Relaxed structures: Cmcm V2B3(010) on P42/mnm TiO2(100)

3 cells of V2B3(010) on 2 of TiO2(100), with [001] along [001]; the film is strained by +1.3% and −0.4% in the plane and −0.1% along its normal. The learned potential PET-MAD placed the film on the substrate, for up to three pairs of terminations. DFT then relaxed up to 6 Å on each side of the interface, with the rest of the substrate held and the rest of the film rigid, and the same atoms of each slab alone.

The interface (36 B, 32 O, 16 Ti and 24 V atoms), relaxed in r2SCAN+rVV10:
108
Lattice="2.9574 0 0 0 9.175 0 0 0 50.4" pbc="T T F"
O 2.956 1.715 7.156
O 2.956 6.302 7.156
Ti 1.475 2.211 8.131
Ti 1.475 6.798 8.131
O 0.003 3.413 8.913
O 0.003 8 8.913
O 1.48 1.005 9.499
O 1.48 5.592 9.499
Ti 2.948 4.555 10.373
Ti 2.948 9.142 10.373
O 1.478 3.74 11.267
O 1.478 8.327 11.267
O 0.001 1.45 11.781
O 0.001 6.037 11.781
Ti 1.479 2.294 12.686
Ti 1.479 6.881 12.686
O 0 3.192 13.584
O 0 7.779 13.584
O 1.479 0.898 14.082
O 1.479 5.485 14.082
Ti 0 0 14.98
Ti 0 4.588 14.98
O 1.479 3.689 15.878
O 1.479 8.277 15.878
O 0 1.396 16.376
O 0 5.983 16.376
Ti 1.479 2.294 17.273
Ti 1.479 6.881 17.273
O 0 3.192 18.172
O 0 7.779 18.172
O 1.479 0.898 18.669
O 1.479 5.485 18.669
Ti 0 0 19.567
Ti 0 4.588 19.567
O 1.478 8.259 20.444
O 1.478 3.694 20.48
O 2.957 1.376 21.041
O 2.957 5.967 21.028
Ti 1.478 6.901 21.829
Ti 1.478 2.311 21.879
O 2.956 7.91 22.685
O 2.956 3.285 22.786
O 1.477 5.692 23.426
O 1.477 1.12 23.453
Ti 2.955 4.621 24.094
Ti 2.956 9.144 24.061
O 1.477 8.246 24.907
O 1.477 3.867 25.174
V 1.476 2.516 26.708
V 1.476 5.3 26.717
V 1.476 8.485 26.744
B 2.955 0.9 27.314
B 2.955 6.917 27.359
B 2.955 3.896 27.498
B 1.476 0.877 28.248
B 1.476 6.951 28.259
B 1.476 3.898 28.35
V 2.955 2.366 29.184
V 2.955 5.446 29.185
V 2.954 8.508 29.156
B 1.476 0.85 30.01
B 1.476 6.967 30.018
B 1.476 3.908 30.056
B 2.954 0.844 30.884
B 2.955 3.907 30.899
B 2.955 6.976 30.884
V 1.476 2.377 31.743
V 1.476 5.436 31.743
V 1.476 8.494 31.743
B 2.955 0.848 32.608
B 2.955 3.906 32.608
B 2.955 6.965 32.608
B 1.476 0.848 33.55
B 1.476 3.906 33.55
B 1.476 6.965 33.55
V 2.955 2.377 34.204
V 2.955 5.436 34.204
V 2.955 8.494 34.204
V 1.476 0.848 35.855
V 1.476 3.906 35.855
V 1.476 6.965 35.855
B 2.955 2.377 36.509
B 2.955 5.436 36.509
B 2.955 8.494 36.509
B 1.476 2.377 37.451
B 1.476 5.436 37.451
B 1.476 8.494 37.451
V 2.954 0.848 38.316
V 2.954 3.906 38.316
V 2.954 6.965 38.316
B 1.476 2.377 39.175
B 1.476 5.436 39.175
B 1.476 8.494 39.175
B 2.955 2.376 40.033
B 2.955 5.435 40.033
B 2.955 8.493 40.033
V 1.476 0.849 40.857
V 1.476 3.907 40.857
V 1.476 6.965 40.857
B 2.956 2.377 41.763
B 2.956 5.435 41.763
B 2.956 8.493 41.763
B 1.479 2.372 42.734
B 1.479 5.43 42.734
B 1.479 8.489 42.734
V 2.956 0.847 43.233
V 2.956 3.905 43.233
V 2.956 6.963 43.233

The strained slab of Cmcm V2B3(010) alone (36 B and 24 V atoms), relaxed in r2SCAN+rVV10:
60
Lattice="2.9574 0 0 0 9.175 0 0 0 30.24" pbc="T T F"
V 1.474 2.408 6.87
V 1.474 5.466 6.87
V 1.474 8.524 6.87
B 2.953 0.878 7.429
B 2.953 3.937 7.429
B 2.953 6.995 7.429
B 1.474 0.879 8.36
B 1.474 3.937 8.36
B 1.474 6.995 8.36
V 2.953 2.408 9.272
V 2.953 5.466 9.272
V 2.953 8.524 9.272
B 1.474 0.878 10.111
B 1.474 3.937 10.111
B 1.474 6.995 10.111
B 2.953 0.879 10.973
B 2.953 3.937 10.973
B 2.953 6.995 10.973
V 1.474 2.408 11.831
V 1.474 5.466 11.831
V 1.474 8.524 11.831
B 2.953 0.879 12.696
B 2.953 3.937 12.696
B 2.953 6.995 12.696
B 1.474 0.879 13.638
B 1.474 3.937 13.638
B 1.474 6.995 13.638
V 2.953 2.408 14.292
V 2.953 5.466 14.292
V 2.953 8.524 14.292
V 1.474 0.879 15.943
V 1.474 3.937 15.943
V 1.474 6.995 15.943
B 2.953 2.408 16.597
B 2.953 5.466 16.597
B 2.953 8.524 16.597
B 1.474 2.408 17.539
B 1.474 5.466 17.539
B 1.474 8.524 17.539
V 2.953 0.879 18.404
V 2.953 3.937 18.404
V 2.953 6.995 18.404
B 1.474 2.408 19.263
B 1.474 5.466 19.263
B 1.474 8.524 19.263
B 2.953 2.407 20.121
B 2.953 5.465 20.121
B 2.953 8.524 20.121
V 1.474 0.879 20.944
V 1.474 3.938 20.944
V 1.474 6.996 20.944
B 2.954 2.407 21.851
B 2.954 5.466 21.851
B 2.954 8.524 21.851
B 1.477 2.402 22.822
B 1.477 5.461 22.822
B 1.477 8.519 22.822
V 2.955 0.877 23.321
V 2.955 3.936 23.321
V 2.955 6.994 23.321
